Relaxed surfaces of MgGa2O4 (Imma)

Miller indices refer to the conventional cell with roughly a = 5.8 Å, b = 5.9 Å, c = 8.3 Å. A slab's termination, or an adsorbate's site, needn't be the most stable one. Unless it was free, the lattice is the bulk crystal's, which may come from another functional.

A (001) slab (12 Ga, 6 Mg and 24 O atoms), relaxed in r2SCAN:
42
Lattice="5.8146 0 0 0 5.8983 0 0 0 26.6864" pbc="T T F"
O 1.59 1.548 6.963
O 4.224 1.548 6.963
Ga 0 1.546 7.615
Ga 2.907 1.546 8.169
O 0 0.103 9.084
O 0 2.987 9.085
Mg 1.408 4.494 9.199
Mg 4.406 4.494 9.199
O 2.907 3.11 9.289
O 2.907 5.879 9.288
Ga 0 1.545 10.296
Ga 2.907 0.057 11.246
Ga 2.907 3.033 11.246
O 1.56 1.545 11.307
O 4.255 1.545 11.307
O 1.515 4.494 11.261
O 4.3 4.494 11.261
Ga 0 4.494 12.407
O 2.907 0.117 13.228
O 2.907 2.973 13.228
Mg 1.454 1.545 13.343
Mg 4.361 1.545 13.343
O 0 0.117 13.459
O 0 2.973 13.459
Ga 2.907 4.494 14.28
Ga 0 0.057 15.441
O 1.347 1.545 15.379
O 4.467 1.545 15.379
Ga 0 3.033 15.44
O 1.392 4.494 15.425
O 4.422 4.494 15.425
Ga 2.907 1.545 16.39
O 0 3.11 17.397
O 0 5.879 17.398
Mg 1.499 4.494 17.487
Mg 4.316 4.494 17.487
O 2.907 0.103 17.603
O 2.907 2.987 17.601
Ga 0 1.546 18.518
Ga 2.907 1.546 19.071
O 1.317 1.548 19.723
O 4.498 1.548 19.723

A (001) slab (12 Ga, 6 Mg and 24 O atoms), relaxed in r2SCAN with the first 14 atoms held:
42
Lattice="5.8146 0 0 0 5.8983 0 0 0 25.5738" pbc="T T F"
Ga 2.907 0 11.283
O 1.536 1.475 11.285
O 4.279 1.475 11.285
Ga 2.907 2.949 11.283
O 1.536 4.424 11.281
O 4.279 4.424 11.281
Ga 0 4.424 12.393
O 2.907 0.053 13.24
O 2.907 2.896 13.24
Mg 1.454 1.475 13.343
Mg 4.361 1.475 13.343
O 0 0.053 13.446
O 0 2.896 13.446
Ga 2.907 4.424 14.293
O 1.313 1.475 7.139
O 4.502 1.475 7.139
O 1.169 4.424 7.134
O 4.646 4.424 7.134
Ga 0 0.06 7.286
Ga 0 2.889 7.286
Ga 2.907 1.475 8.163
O 0 3.006 9.216
Mg 1.464 4.424 9.185
Mg 4.35 4.424 9.185
O 0 5.841 9.216
O 2.907 2.989 9.302
O 2.907 5.858 9.302
Ga 0 1.475 10.201
Ga 0 2.963 15.369
O 1.364 4.424 15.412
O 4.451 4.424 15.412
Ga 0 5.885 15.369
O 1.337 1.475 15.46
O 4.478 1.475 15.46
Ga 2.907 1.475 16.596
O 0 3.101 17.438
Mg 1.567 4.424 17.439
Mg 4.248 4.424 17.439
O 0 5.746 17.438
O 2.907 2.991 17.605
O 2.907 5.856 17.605
Ga 0 1.475 18.216

A (110) slab (24 Ga, 12 Mg and 48 O atoms), relaxed in r2SCAN:
84
Lattice="8.241 0 0 0 8.2825 0 0 0 26.7425" pbc="T T F"
O 1.894 1.952 8.099
O 6.352 2.183 8.073
Ga 2.346 3.687 8.055
O 0.388 4.073 8.052
Mg 6.176 4.131 8.124
O 2.252 6.188 8.069
O 4.08 4.175 8.201
O 5.938 6.033 8.169
Mg 2.086 8.23 8.189
O 4.07 8.248 8.183
Ga 8.178 1.993 8.344
Ga 4.167 6.369 8.327
O 0.117 0.133 8.356
Ga 5.261 1.03 9.088
Ga 1.011 5.425 9.228
O 2.175 4.078 10.111
Ga 8.227 0.01 10.237
O 6.146 4.159 10.194
Mg 6.181 6.233 10.167
O 0.048 2.046 10.297
Mg 2.097 1.954 10.298
O 4.142 2.137 10.293
Ga 4.215 4.123 10.268
O 4.125 6.109 10.291
O 1.988 8.251 10.26
O 6.271 8.275 10.283
O 8.188 6.301 10.371
Ga 7.145 3.101 11.336
Ga 3.035 7.212 11.348
Ga 4.149 2.039 12.321
O 2.182 2.076 12.299
O 4.125 4.047 12.259
Mg 2.064 4.102 12.301
O 6.281 6.221 12.286
O 8.24 8.198 12.288
Mg 6.186 8.265 12.311
O 4.137 0.033 12.401
O 6.089 2.016 12.397
O 0.021 4.18 12.403
O 1.952 6.114 12.371
Ga 8.229 6.194 12.369
Ga 1.114 0.985 13.377
Ga 5.235 5.139 13.366
O 4.142 1.943 14.34
O 1.969 4.107 14.345
O 0.016 6.09 14.342
O 6.072 0.009 14.371
Mg 6.185 2.021 14.442
O 6.302 4.048 14.443
Ga 0.028 4.085 14.421
Mg 2.065 6.141 14.431
Ga 4.109 8.212 14.374
O 0.004 2.076 14.483
O 4.119 6.207 14.455
O 2.161 8.185 14.457
Ga 3.025 3.022 15.407
Ga 7.155 7.193 15.394
O 0.021 3.986 16.45
O 4.168 4.077 16.446
Mg 6.217 4.169 16.444
O 4.068 8.104 16.371
O 0.005 0.014 16.451
Ga 0.094 2.001 16.475
O 2.026 1.965 16.549
O 2.15 6.13 16.459
Ga 4.106 6.113 16.505
O 6.108 6.155 16.482
O 6.295 2.046 16.632
Mg 2.061 8.173 16.576
Ga 5.132 0.698 17.514
Ga 1.141 5.093 17.655
Ga 4.058 4.13 18.399
O 4.237 5.99 18.387
Ga 0.046 8.037 18.415
O 8.2 1.949 18.542
O 1.818 0.09 18.573
Mg 2.055 1.992 18.619
O 6.014 4.171 18.643
Mg 6.206 6.176 18.554
O 8.19 6.158 18.559
O 4.508 2.05 18.691
Ga 6.466 2.436 18.688
O 2.231 3.94 18.67
O 6.372 8.218 18.673

A (211) slab (20 Ga, 10 Mg and 40 O atoms), relaxed in r2SCAN with the first 24 atoms held:
70
Lattice="5.842 0 0 -2.835 9.7297 0 0 0 26.735" pbc="T T F"
Ga 1.489 2.222 11.564
O 0.063 0.91 12.116
O 2.843 0.926 12.132
O 1.57 5.659 12.194
O -1.436 5.751 12.257
Ga 1.599 7.485 12.521
Mg 0.057 4.443 12.807
Ga 2.978 4.443 12.807
Mg -1.361 9.308 12.807
Ga 4.357 1.401 13.094
O 1.549 3.135 13.358
O 4.385 3.227 13.42
O 0.05 7.976 13.498
O 3.112 7.96 13.482
Ga -1.376 6.665 14.05
O -0.022 5.369 14.619
O 3.041 5.354 14.603
O 1.541 0.373 14.681
O 4.377 0.465 14.743
Ga 1.569 2.199 15.007
Mg 4.452 4.022 15.293
Ga 0.113 8.887 15.293
Mg 3.034 8.887 15.293
Ga 1.492 5.845 15.58
O 0.19 1.438 6.938
O -1.371 6.458 7.155
O 1.441 6.441 7.429
Mg 4.615 0.437 7.724
Mg 3.003 5.258 7.826
Ga 0.002 5.355 7.946
Ga -1.29 8.09 7.867
Ga 0.919 2.302 8.257
O 1.466 4.014 8.347
O 0.243 8.943 8.298
O 4.531 4.02 8.369
O 2.974 8.768 8.489
Ga 1.581 7.462 9.023
O 4.472 1.271 9.569
O 2.93 6.193 9.662
O 0.078 6.279 9.686
O 1.405 1.307 9.769
Ga 4.428 3.119 10.01
Mg 2.951 0.056 10.272
Mg 1.519 4.887 10.329
Ga 5.824 0.014 10.372
Ga -1.463 6.693 10.694
O 1.583 8.439 10.796
O 0.143 3.524 10.94
O -1.401 8.542 10.853
O 2.895 3.535 10.974
O 0.008 2.62 15.84
O -1.338 7.583 15.818
O 3.066 2.682 15.921
O 1.514 7.685 15.876
Ga 4.492 1.483 16.585
O 3.043 0.091 17.073
O 5.774 0.029 17.156
O 1.539 4.918 17.154
O -1.358 4.836 17.308
Ga -1.445 6.661 17.593
Ga 1.473 0.788 17.7
Mg 2.925 3.566 17.76
Mg 1.547 8.45 17.802
O 4.449 2.363 18.248
Ga -0.025 3.593 18.315
O 1.48 2.376 18.416
O 0.064 7.305 18.422
O 2.823 7.081 18.507
Ga 1.329 5.978 18.749
O 0.62 4.637 19.673

A (010) slab (16 Ga, 8 Mg and 32 O atoms), relaxed in r2SCAN:
56
Lattice="5.8146 0 0 0 8.241 0 0 0 26.2221" pbc="T T F"
O 0 1.906 7.144
O 0 6.621 7.222
Ga 0 0.164 7.389
Ga 0 3.009 8.627
Mg 1.333 6.08 8.646
Mg 4.482 6.08 8.646
O 1.465 4.129 8.724
O 4.349 4.129 8.724
O 1.428 8.194 8.743
O 4.387 8.194 8.743
Ga 2.907 0.87 9.118
Ga 2.907 4.113 9.955
O 2.907 6.119 9.97
O 0 6.304 10.138
O 0 1.899 10.218
O 2.907 2.19 10.28
Ga 0 8.212 10.267
O 1.405 0.006 11.648
O 4.409 0.006 11.648
O 1.547 4.138 11.621
O 4.268 4.138 11.621
Ga 0 5.205 11.641
Ga 2.907 7.079 11.59
Mg 1.433 2.1 11.666
Mg 4.381 2.1 11.666
Ga 2.907 4.132 13.044
O 0 1.956 13.084
O 2.907 2.179 13.07
O 2.907 6.077 13.138
Ga 0 0.011 13.178
O 0 6.3 13.152
O 1.361 0.018 14.601
O 4.454 0.018 14.601
Ga 2.907 1.084 14.581
Ga 0 2.959 14.632
O 1.502 4.127 14.574
O 4.313 4.127 14.574
Mg 1.474 6.22 14.556
Mg 4.34 6.22 14.556
O 0 6.31 15.942
Ga 2.907 4.092 15.956
O 2.907 6.02 16.004
O 2.907 2.184 16.084
O 0 1.998 16.252
Ga 0 8.233 16.267
Ga 0 4.99 17.104
O 1.442 0.009 17.498
O 4.373 0.009 17.498
O 1.479 4.074 17.479
O 4.335 4.074 17.479
Mg 1.575 1.96 17.576
Mg 4.24 1.96 17.576
Ga 2.907 7.13 17.595
Ga 2.907 4.285 18.833
O 2.907 2.501 19
O 2.907 6.026 19.078
